Relaxed structures: Pbcn V2C(010) on C2/m Nb2Se(100)

4 cells of V2C(010) on 3 of Nb2Se(100), with [100] along [001]; the film is strained by +3.4% and +2.9% in the plane and −2.7% along its normal. The learned potential PET-MAD placed the film on the substrate, for up to three pairs of terminations. DFT then relaxed up to 6 Å on each side of the interface, with the rest of the substrate held and the rest of the film rigid, and the same atoms of each slab alone.

The interface (40 C, 48 Nb, 24 Se and 80 V atoms), relaxed in r2SCAN+rVV10:
192
Lattice="0 9.3116 0 -10.2791 0 0 0 0 40.32" pbc="T T F"
Se -8.566 2.308 7.087
Se -5.139 2.308 7.087
Se -1.713 2.308 7.087
Nb -6.854 4.332 7.239
Nb -3.428 4.332 7.239
Nb -0.001 4.332 7.239
Nb -8.564 6.531 7.587
Nb -5.138 6.531 7.587
Nb -1.711 6.531 7.587
Se -6.853 8.538 7.951
Se -3.427 8.538 7.951
Se 0 8.538 7.951
Nb -10.277 1.603 9.07
Nb -6.851 1.603 9.07
Nb -3.425 1.603 9.07
Nb -8.565 3.943 9.442
Nb -5.139 3.943 9.442
Nb -1.712 3.943 9.442
Nb -6.852 6.265 9.739
Nb -3.426 6.265 9.739
Nb 0.001 6.265 9.739
Nb -8.567 8.632 10.028
Nb -5.141 8.632 10.028
Nb -1.714 8.632 10.028
Se -8.566 1.712 11.079
Se -5.139 1.712 11.079
Se -1.713 1.712 11.079
Nb -6.853 3.658 11.861
Nb -3.426 3.658 11.861
Nb 0 3.658 11.861
Nb -8.566 5.97 11.884
Nb -5.14 5.97 11.884
Nb -1.713 5.97 11.884
Se -6.853 7.956 12.012
Se -3.426 7.956 12.012
Se 0 7.956 12.012
Se -6.853 1.972 14.121
Se -3.426 1.972 14.121
Se 0 1.972 14.121
Nb -8.566 3.958 14.248
Nb -5.14 3.958 14.248
Nb -1.713 3.958 14.248
Nb -6.853 6.27 14.272
Nb -3.426 6.27 14.272
Nb 0 6.27 14.272
Se -8.553 8.247 15.002
Se -5.183 8.254 14.965
Se -1.69 8.262 14.979
Nb -5.147 1.348 16.088
Nb -8.592 1.364 16.163
Nb -1.667 1.381 16.182
Nb -6.869 3.714 16.442
Nb -3.386 3.648 16.47
Nb -10.254 3.681 16.555
Nb -5.156 5.979 16.568
Nb -1.694 5.957 16.574
Nb -8.577 5.942 16.68
Nb -3.456 8.349 16.909
Nb -10.237 8.314 16.991
Nb -6.882 8.322 17.009
Se -3.481 1.302 18.173
Se -6.884 1.431 18.151
Se -10.162 1.446 18.305
Nb -5.113 3.305 18.535
Nb -3.363 5.651 18.766
Se -1.786 7.782 18.763
Se -8.633 7.573 18.946
Se -4.988 7.769 18.904
Nb -1.818 3.208 18.968
Nb -0.315 5.704 19.015
Nb -8.356 3.571 19.128
Nb -6.643 5.82 19.06
C -2.034 5.009 20.439
C -2.188 0.378 20.845
V -8.983 1.462 20.833
V -3.759 1.539 20.773
C -7.383 4.836 20.755
V -0.601 8.497 20.806
V -5.686 3.814 20.929
C -7.368 0.33 20.99
V -0.354 3.846 21.003
V -8.915 6.111 20.957
V -3.96 6.298 21.081
V -5.773 8.445 21.067
V -2.994 3.828 21.911
V -1.317 6.189 22.041
C -9.933 0.354 22.137
C -4.743 0.426 22.126
V -6.399 1.57 22.134
V -1.255 1.58 22.069
V -8.238 3.761 22.164
C -4.733 4.939 22.234
V -6.503 6.126 22.186
V -8.315 8.465 22.211
V -3.11 8.55 22.17
C -9.867 5.045 22.317
C -2.208 2.724 23.495
C -2.175 7.336 23.537
V -9.018 1.506 23.613
V -3.853 1.545 23.586
C -7.335 2.656 23.59
V -5.684 3.861 23.626
V -3.83 6.172 23.608
C -7.319 7.339 23.591
V -5.66 8.524 23.619
V -0.536 8.514 23.594
V -0.548 3.87 23.654
V -8.98 6.171 23.67
V -6.413 1.528 24.947
V -1.313 1.527 24.909
V -3.094 3.864 24.904
V -1.289 6.198 24.936
V -8.246 8.516 24.948
V -3.09 8.507 24.933
C -9.913 2.669 24.979
C -4.745 2.696 24.971
V -8.248 3.837 24.96
V -6.401 6.191 24.959
C -9.914 7.362 24.987
C -4.749 7.354 24.977
C -7.331 0.364 26.338
C -2.191 0.364 26.338
C -7.331 5.02 26.338
C -2.191 5.02 26.338
V -8.99 1.523 26.383
V -3.85 1.523 26.383
V -5.671 3.86 26.382
V -0.532 3.86 26.382
V -8.99 6.179 26.383
V -3.85 6.179 26.383
V -5.671 8.516 26.382
V -0.532 8.516 26.382
V -6.418 1.519 27.717
V -1.279 1.519 27.717
V -8.242 3.859 27.71
V -3.103 3.859 27.71
V -6.418 6.174 27.717
V -1.279 6.174 27.717
V -8.242 8.515 27.71
V -3.103 8.515 27.71
C -9.9 0.363 27.758
C -4.76 0.363 27.758
C -9.9 5.019 27.758
C -4.76 5.019 27.758
C -7.33 2.689 29.112
C -2.191 2.689 29.112
C -7.33 7.345 29.112
C -2.191 7.345 29.112
V -8.992 1.534 29.157
V -3.852 1.534 29.157
V -5.669 3.845 29.158
V -0.529 3.845 29.158
V -8.992 6.19 29.157
V -3.852 6.19 29.157
V -5.669 8.501 29.158
V -0.529 8.501 29.158
V -6.416 1.504 30.479
V -1.276 1.504 30.479
C -9.9 2.688 30.511
C -4.761 2.688 30.511
V -8.245 3.874 30.481
V -3.105 3.874 30.481
V -6.416 6.16 30.479
V -1.276 6.16 30.479
C -9.9 7.344 30.511
C -4.761 7.344 30.511
V -8.245 8.53 30.481
V -3.105 8.53 30.481
C -7.329 0.36 31.92
C -2.189 0.36 31.92
C -7.329 5.016 31.92
C -2.189 5.016 31.92
V -8.97 1.605 31.98
V -3.831 1.605 31.98
V -5.691 3.769 31.98
V -0.552 3.769 31.98
V -8.97 6.261 31.98
V -3.831 6.261 31.98
V -5.691 8.425 31.98
V -0.552 8.425 31.98
V -6.285 1.529 33.104
V -1.146 1.529 33.104
V -8.373 3.842 33.1
V -3.234 3.842 33.1
V -6.285 6.185 33.104
V -1.146 6.185 33.104
V -8.373 8.498 33.1
V -3.234 8.498 33.1
C -9.898 0.359 33.279
C -4.759 0.359 33.279
C -9.898 5.015 33.279
C -4.759 5.015 33.279

The strained slab of Pbcn V2C(010) alone (40 C and 80 V atoms), relaxed in r2SCAN+rVV10:
120
Lattice="0 9.3116 0 -10.2791 0 0 0 0 25.6" pbc="T T F"
C -7.318 0.367 6.629
C -2.178 0.367 6.629
C -7.318 5.023 6.629
C -2.178 5.023 6.629
V -8.862 1.552 6.758
V -3.723 1.551 6.758
V -5.774 3.837 6.76
V -0.633 3.84 6.757
V -8.863 6.205 6.757
V -3.722 6.208 6.759
V -5.773 8.494 6.759
V -0.634 8.494 6.759
C -9.887 0.368 7.922
C -4.748 0.368 7.923
V -6.39 1.58 7.887
V -1.249 1.581 7.886
V -8.247 3.809 7.887
V -3.107 3.809 7.886
C -9.887 5.023 7.923
C -4.748 5.023 7.922
V -6.389 6.236 7.886
V -1.25 6.236 7.887
V -8.247 8.464 7.886
V -3.107 8.465 7.887
C -7.318 2.695 9.346
C -2.178 2.695 9.345
C -7.318 7.351 9.345
C -2.178 7.351 9.345
V -8.972 1.527 9.353
V -3.832 1.528 9.353
V -5.664 3.863 9.352
V -0.524 3.863 9.352
V -8.972 6.183 9.353
V -3.832 6.183 9.353
V -5.663 8.519 9.352
V -0.524 8.519 9.352
V -6.402 1.541 10.701
V -1.262 1.541 10.701
C -9.887 2.695 10.726
C -4.747 2.696 10.726
V -8.233 3.851 10.699
V -3.094 3.851 10.699
V -6.402 6.197 10.701
V -1.262 6.197 10.701
C -9.887 7.352 10.726
C -4.747 7.351 10.726
V -8.233 8.507 10.699
V -3.094 8.507 10.699
C -7.317 0.368 12.091
C -2.177 0.368 12.091
V -8.976 1.527 12.135
V -3.836 1.527 12.135
V -5.658 3.864 12.135
V -0.518 3.864 12.135
C -7.317 5.024 12.091
C -2.177 5.024 12.091
V -8.976 6.183 12.135
V -3.836 6.183 12.135
V -5.658 8.52 12.135
V -0.518 8.52 12.135
C -9.886 0.367 13.511
C -4.747 0.367 13.511
V -6.405 1.523 13.47
V -1.265 1.523 13.47
V -8.229 3.863 13.463
V -3.089 3.863 13.463
C -9.886 5.023 13.511
C -4.747 5.023 13.511
V -6.405 6.178 13.47
V -1.265 6.178 13.47
V -8.229 8.519 13.463
V -3.089 8.519 13.463
V -8.978 1.538 14.91
V -3.838 1.538 14.91
C -7.317 2.693 14.865
C -2.177 2.693 14.865
V -5.655 3.849 14.911
V -0.516 3.849 14.911
V -8.978 6.194 14.91
V -3.838 6.194 14.91
C -7.317 7.349 14.865
C -2.177 7.349 14.865
V -5.655 8.505 14.911
V -0.516 8.505 14.911
V -6.402 1.508 16.232
V -1.262 1.508 16.232
V -8.231 3.878 16.233
V -3.091 3.878 16.233
V -6.402 6.164 16.232
V -1.262 6.164 16.232
V -8.231 8.534 16.233
V -3.091 8.534 16.233
C -9.887 2.692 16.264
C -4.747 2.692 16.264
C -9.887 7.348 16.264
C -4.747 7.348 16.264
C -7.315 0.364 17.673
C -2.175 0.364 17.673
V -8.957 1.61 17.733
V -3.817 1.61 17.733
V -5.678 3.773 17.733
V -0.538 3.773 17.733
C -7.315 5.02 17.673
C -2.175 5.02 17.673
V -8.957 6.265 17.733
V -3.817 6.265 17.733
V -5.678 8.429 17.733
V -0.538 8.429 17.733
V -6.271 1.533 18.857
V -1.132 1.533 18.857
V -8.36 3.846 18.852
V -3.22 3.846 18.852
V -6.271 6.189 18.857
V -1.132 6.189 18.857
V -8.36 8.502 18.852
V -3.22 8.502 18.852
C -9.885 0.363 19.032
C -4.745 0.363 19.032
C -9.885 5.019 19.032
C -4.745 5.019 19.032

The interface (40 C, 48 Nb, 24 Se and 80 V atoms), relaxed in r2SCAN+rVV10:
192
Lattice="0 9.3116 0 -10.2791 0 0 0 0 40.32" pbc="T T F"
Se -8.566 2.308 7.069
Se -5.139 2.308 7.069
Se -1.713 2.308 7.069
Nb -6.854 4.332 7.222
Nb -3.428 4.332 7.222
Nb -0.001 4.332 7.222
Nb -8.564 6.531 7.57
Nb -5.138 6.531 7.57
Nb -1.711 6.531 7.57
Se -6.853 8.538 7.933
Se -3.427 8.538 7.933
Se 0 8.538 7.933
Nb -10.277 1.603 9.053
Nb -6.851 1.603 9.053
Nb -3.425 1.603 9.053
Nb -8.565 3.943 9.424
Nb -5.139 3.943 9.424
Nb -1.712 3.943 9.424
Nb -6.852 6.265 9.722
Nb -3.426 6.265 9.722
Nb 0.001 6.265 9.722
Nb -8.567 8.632 10.011
Nb -5.141 8.632 10.011
Nb -1.714 8.632 10.011
Se -8.566 1.712 11.061
Se -5.139 1.712 11.061
Se -1.713 1.712 11.061
Nb -6.853 3.658 11.844
Nb -3.426 3.658 11.844
Nb 0 3.658 11.844
Nb -8.566 5.97 11.867
Nb -5.14 5.97 11.867
Nb -1.713 5.97 11.867
Se -6.853 7.956 11.994
Se -3.426 7.956 11.994
Se 0 7.956 11.994
Se -6.853 1.972 14.103
Se -3.426 1.972 14.103
Se 0 1.972 14.103
Nb -8.566 3.958 14.231
Nb -5.14 3.958 14.231
Nb -1.713 3.958 14.231
Nb -6.853 6.27 14.254
Nb -3.426 6.27 14.254
Nb 0 6.27 14.254
Se -8.591 8.264 14.943
Se -1.726 8.241 14.984
Se -5.1 8.257 14.954
Nb -5.134 1.354 16.058
Nb -1.68 1.362 16.141
Nb -8.63 1.37 16.179
Nb -3.411 3.721 16.423
Nb -6.911 3.66 16.453
Nb -0.033 3.68 16.551
Nb -8.583 5.967 16.559
Nb -5.137 5.982 16.556
Nb -1.695 5.95 16.67
Nb -6.859 8.352 16.885
Nb -3.402 8.326 16.986
Nb -0.021 8.316 16.959
Se -6.81 1.316 18.147
Se -3.4 1.418 18.122
Se -0.111 1.437 18.285
Nb -5.149 3.334 18.489
Nb -6.931 5.641 18.788
Se -8.509 7.767 18.779
Se -5.281 7.779 18.828
Nb -9.991 5.672 18.95
Se -1.633 7.594 18.945
Nb -8.491 3.192 19.03
Nb -3.608 5.85 19.028
Nb -2.06 3.555 19.162
C -8.286 4.976 20.431
V -6.535 1.383 20.74
V -9.817 8.578 20.728
V -1.286 1.399 20.806
C -2.984 4.857 20.775
C -8.156 0.324 20.869
V -4.78 3.96 20.861
C -2.925 0.376 20.968
V -1.365 6.024 20.96
V -4.548 8.595 20.983
V -10.028 4.027 21.069
V -6.408 5.909 21.206
C -5.669 2.604 22.048
V -7.402 3.726 21.963
V -9.082 1.517 22.135
V -8.988 6.178 22.086
C -0.388 7.379 22.101
V -3.959 1.529 22.169
C -0.515 2.582 22.217
V -2.174 3.76 22.204
V -3.848 6.181 22.187
C -5.516 7.38 22.21
V -7.222 8.487 22.202
V -2.072 8.466 22.244
V -6.512 1.472 23.498
V -4.784 3.801 23.475
V -1.277 6.16 23.516
V -9.796 8.491 23.505
V -1.406 1.455 23.565
C -8.162 2.638 23.55
C -3.083 2.647 23.595
V -9.824 3.776 23.576
V -6.491 6.181 23.571
C -8.154 7.318 23.569
C -2.967 7.288 23.614
V -4.617 8.484 23.595
C -5.604 0.334 24.925
C -0.433 0.316 24.927
C -5.585 4.965 24.917
C -0.453 4.973 24.929
V -9.046 1.47 24.973
V -3.933 1.479 24.985
V -7.264 3.817 24.95
V -2.129 3.815 24.977
V -9.052 6.134 24.962
V -3.907 6.126 24.98
V -7.259 8.477 24.992
V -2.095 8.47 25.005
V -6.467 1.482 26.297
V -1.328 1.482 26.297
V -9.839 3.819 26.3
V -4.7 3.819 26.3
V -6.467 6.138 26.297
V -1.328 6.138 26.297
V -9.839 8.475 26.3
V -4.7 8.475 26.3
C -8.153 0.321 26.364
C -3.013 0.321 26.364
C -8.153 4.977 26.364
C -3.013 4.977 26.364
C -5.583 2.65 27.721
C -0.443 2.65 27.721
C -5.583 7.306 27.721
C -0.443 7.306 27.721
V -9.063 1.491 27.764
V -3.923 1.491 27.764
V -7.242 3.809 27.765
V -2.102 3.809 27.765
V -9.063 6.146 27.764
V -3.923 6.146 27.764
V -7.242 8.465 27.765
V -2.102 8.465 27.765
V -6.489 1.496 29.08
V -1.349 1.496 29.08
C -8.151 2.648 29.141
C -3.012 2.648 29.141
V -9.814 3.799 29.083
V -4.674 3.799 29.083
V -6.489 6.152 29.08
V -1.349 6.152 29.08
C -8.151 7.304 29.141
C -3.012 7.304 29.141
V -9.814 8.454 29.083
V -4.674 8.454 29.083
C -5.58 0.319 30.455
C -0.44 0.319 30.455
V -9.05 1.474 30.542
V -3.911 1.474 30.542
V -7.25 3.824 30.535
V -2.11 3.824 30.535
C -5.58 4.975 30.455
C -0.44 4.975 30.455
V -9.05 6.13 30.542
V -3.911 6.13 30.542
V -7.25 8.48 30.535
V -2.11 8.48 30.535
V -6.452 1.442 31.896
V -1.312 1.442 31.896
V -9.854 3.847 31.894
V -4.714 3.847 31.894
V -6.452 6.098 31.896
V -1.312 6.098 31.896
V -9.854 8.502 31.894
V -4.714 8.502 31.894
C -8.151 0.314 31.978
C -3.012 0.314 31.978
C -8.151 4.969 31.978
C -3.012 4.969 31.978
V -9.063 1.701 33.09
V -3.923 1.701 33.09
V -7.252 3.57 33.089
V -2.112 3.57 33.089
V -9.063 6.357 33.09
V -3.923 6.357 33.09
V -7.252 8.226 33.089
V -2.112 8.226 33.089
C -5.583 2.646 33.282
C -0.443 2.646 33.282
C -5.583 7.301 33.282
C -0.443 7.301 33.282

The strained slab of Pbcn V2C(010) alone (40 C and 80 V atoms), relaxed in r2SCAN+rVV10:
120
Lattice="0 9.3116 0 -10.2791 0 0 0 0 25.6" pbc="T T F"
C -8.193 0.327 6.604
C -3.054 0.327 6.605
C -8.194 4.983 6.604
C -3.054 4.983 6.604
V -9.807 4.003 6.745
V -4.668 4.003 6.745
V -1.439 5.96 6.75
V -9.807 8.659 6.745
V -4.667 8.658 6.745
V -6.578 1.304 6.751
V -1.438 1.304 6.751
V -6.578 5.96 6.75
V -9.086 1.529 7.943
V -3.946 1.529 7.943
C -5.624 2.657 7.853
C -0.485 2.656 7.854
V -7.304 3.78 7.942
V -2.165 3.779 7.942
V -9.086 6.185 7.943
V -3.946 6.185 7.943
C -5.624 7.312 7.853
C -0.484 7.312 7.852
V -7.304 8.435 7.942
V -2.165 8.434 7.941
V -6.513 1.496 9.282
V -1.374 1.496 9.282
V -9.879 3.818 9.282
V -4.739 3.818 9.282
V -6.513 6.152 9.282
V -1.373 6.151 9.281
V -9.879 8.474 9.282
V -4.739 8.474 9.282
C -8.196 2.656 9.364
C -3.056 2.656 9.364
C -8.196 7.312 9.364
C -3.056 7.312 9.363
C -5.627 0.329 10.692
C -0.487 0.329 10.692
V -9.095 1.482 10.742
V -3.955 1.482 10.742
V -7.3 3.834 10.741
V -2.16 3.834 10.741
C -5.627 4.985 10.692
C -0.487 4.985 10.692
V -9.095 6.138 10.742
V -3.955 6.138 10.742
V -7.3 8.489 10.741
V -2.16 8.489 10.741
C -8.197 0.329 12.13
C -3.057 0.329 12.13
V -6.511 1.49 12.064
V -1.372 1.49 12.064
V -9.883 3.827 12.066
V -4.744 3.827 12.066
C -8.197 4.985 12.13
C -3.057 4.985 12.13
V -6.511 6.146 12.064
V -1.372 6.146 12.064
V -9.883 8.482 12.066
V -4.744 8.482 12.066
V -9.107 1.498 13.531
V -3.967 1.498 13.531
C -5.627 2.658 13.487
C -0.487 2.658 13.487
V -7.286 3.817 13.532
V -2.146 3.817 13.532
V -9.107 6.154 13.531
V -3.967 6.154 13.531
C -5.627 7.314 13.487
C -0.487 7.314 13.487
V -7.286 8.473 13.532
V -2.146 8.473 13.532
V -6.533 1.504 14.847
V -1.393 1.504 14.847
V -9.858 3.807 14.849
V -4.718 3.807 14.849
V -6.533 6.16 14.847
V -1.393 6.16 14.847
V -9.858 8.463 14.849
V -4.718 8.463 14.849
C -8.195 2.656 14.907
C -3.056 2.656 14.907
C -8.195 7.312 14.907
C -3.056 7.312 14.907
C -5.623 0.327 16.221
C -0.484 0.327 16.221
C -5.623 4.983 16.221
C -0.484 4.983 16.221
V -9.094 1.482 16.309
V -3.955 1.482 16.309
V -7.294 3.832 16.302
V -2.154 3.832 16.302
V -9.094 6.138 16.309
V -3.955 6.138 16.309
V -7.294 8.488 16.302
V -2.154 8.488 16.302
C -8.195 0.322 17.745
C -3.056 0.322 17.745
V -6.496 1.45 17.663
V -1.357 1.45 17.663
V -9.898 3.855 17.66
V -4.758 3.855 17.66
C -8.195 4.977 17.745
C -3.056 4.977 17.745
V -6.496 6.106 17.663
V -1.357 6.106 17.663
V -9.898 8.511 17.66
V -4.758 8.511 17.66
V -9.107 1.709 18.856
V -3.967 1.709 18.856
V -7.296 3.578 18.855
V -2.156 3.578 18.855
V -9.107 6.365 18.856
V -3.967 6.365 18.856
V -7.296 8.234 18.855
V -2.156 8.234 18.855
C -5.627 2.654 19.048
C -0.487 2.654 19.048
C -5.627 7.309 19.048
C -0.487 7.309 19.048
